Relaxed surfaces of CdZn2I6 (Fdd2)

Miller indices refer to the conventional cell with roughly a = 14.1 Å, b = 27.0 Å, c = 8.3 Å. A slab's termination, or an adsorbate's site, needn't be the most stable one. Unless it was free, the lattice is the bulk crystal's, which may come from another functional.

A (111) slab (4 Cd, 24 I and 8 Zn atoms), relaxed in r2SCAN+rVV10 with the first 12 atoms held:
36
Lattice="8.0414 0 0 -2.0435 13.8442 0 0 0 26.9098" pbc="T T F"
I 6.335 8.377 11.39
I 2.419 9.569 11.795
I 5.3 4.276 12.209
Cd 0.025 4.727 12.269
I 3.38 13.837 12.33
I 1.403 2.346 12.945
Zn 6.761 8.184 13.964
I 0.442 6.33 14.567
I 4.358 7.567 14.797
I -0.543 10.487 14.932
I 7.44 0.281 15.884
I 3.419 0.356 15.904
I 4.564 7.708 7.739
I 0.445 9.264 7.973
Zn 3.007 9.567 8.06
I 3.55 12.072 8.274
I 3.381 1.997 9.08
I 7.389 2.149 9.114
I 1.498 5.759 10.135
Zn 0.672 8.211 10.378
Zn 1.343 1.287 10.572
Cd 1.971 12.115 10.617
I -0.779 12.524 10.738
Zn 5.368 2.099 10.789
I 5.78 3.946 16.415
Zn 5.128 6.416 17.039
Cd 6.184 10.32 17.41
Zn 3.394 13.46 17.436
Zn 1.39 0.293 17.571
I 3.436 10.848 17.712
I -1.008 7.758 18.238
Cd 3.915 3.229 18.383
I 1.236 2.537 18.862
I 3.299 6.041 18.869
I -0.55 12.112 19.18
I 5.29 1.014 19.636

A (001) slab (6 Cd, 36 I and 12 Zn atoms), relaxed in r2SCAN+rVV10 with the first 23 atoms held:
54
Lattice="13.8899 0 0 -6.945 13.3942 0 0 0 26.9189" pbc="T T F"
I 7.546 3.31 11.244
I -0.601 10.084 11.244
Zn 4.986 2.923 11.625
Cd 3.472 6.697 11.622
Zn 1.959 10.471 11.625
I 4.528 0.451 12.302
I 2.417 12.944 12.302
I 11.019 3.387 13.271
I -4.074 10.007 13.271
I 4.029 4.565 13.401
I 2.916 8.83 13.401
Cd 6.945 0 13.648
Zn 8.458 3.774 13.652
Zn -1.513 9.62 13.652
I 8 6.246 14.329
I -1.055 7.148 14.329
I 0.601 3.31 15.297
I 6.344 10.084 15.297
I 7.501 2.132 15.428
I -0.556 11.262 15.428
Zn 11.931 2.923 15.678
Cd -3.472 6.697 15.675
Zn -4.986 10.471 15.678
I 0.508 3.31 7.182
I 6.437 10.084 7.182
I 11.479 0.506 8.392
I -4.534 12.888 8.392
Zn 12.186 2.972 8.486
Zn -5.241 10.422 8.486
I 4.115 3.349 9.17
I 2.83 10.046 9.17
I 10.943 4.85 9.404
I -3.998 8.544 9.404
Zn 1.591 3.823 9.533
Zn 5.354 9.571 9.533
Cd 0 0 9.753
I 1.071 6.255 10.256
I 5.874 7.139 10.256
I 0.539 2.24 11.355
I 6.406 11.154 11.355
I 11.497 0.405 16.254
I -4.552 12.99 16.254
I 10.843 4.502 17.431
I -3.898 8.892 17.431
I 3.945 3.92 17.535
I 3 9.474 17.535
Cd 0 0 17.649
Zn 1.336 3.821 17.758
Zn 5.609 9.573 17.758
Cd 3.472 6.697 18.096
I 0.729 6.21 18.654
I 6.216 7.184 18.654
I 0.373 2.127 19.463
I 6.572 11.267 19.463

A (011) slab (6 Cd, 36 I and 12 Zn atoms), relaxed in r2SCAN+rVV10 with the first 22 atoms held:
54
Lattice="13.8899 0 0 0 13.9942 0 0 0 26.4857" pbc="T T F"
I 4.074 1.027 11.07
I 6.344 8.024 11.07
Zn 1.513 1.286 11.547
I 10.974 2.116 11.536
Zn 8.904 8.283 11.547
I 13.334 9.113 11.536
I 9.861 6.198 12.771
I 0.556 13.195 12.771
I 1.055 3.457 12.911
I 9.362 10.454 12.911
I 7.546 0.365 12.987
I 2.871 7.363 12.987
I 5.89 4.319 13.172
Zn 5.432 6.882 13.24
I 4.528 11.317 13.172
Zn 4.986 13.879 13.24
Cd 3.472 3.498 14.33
Cd 6.945 10.495 14.33
I 13.288 6.85 14.95
I 11.019 13.847 14.95
I 4.029 0.942 15.416
I 6.389 7.939 15.416
I 10.844 2.118 7.239
I 13.464 9.115 7.239
Zn 8.621 1.97 8.573
Zn 1.796 8.967 8.573
I 2.938 6.827 8.875
I 7.479 13.824 8.875
I 0.632 1.533 9.076
I 9.785 8.53 9.076
I 7.877 4.341 9.208
I 2.54 11.338 9.208
I 12.78 5.482 9.31
I 11.527 12.479 9.31
Zn 11.983 1.051 9.366
Zn 12.325 8.048 9.366
Cd 10.379 4.694 10.474
Cd 0.039 11.692 10.474
Zn 8.38 0.115 15.418
Zn 2.038 7.112 15.418
I 8.112 2.414 16.624
I 2.305 9.411 16.624
I 3.044 5.082 16.657
I 7.374 12.079 16.657
I 13.195 3.18 17.076
I 11.113 10.177 17.076
Cd 10.773 1.91 17.207
I 9.829 6.031 17.169
Cd 13.534 8.907 17.207
I 0.588 13.028 17.169
Zn 12.287 5.636 17.251
Zn 12.02 12.633 17.251
I 13.603 6.881 19.162
I 10.704 13.879 19.162
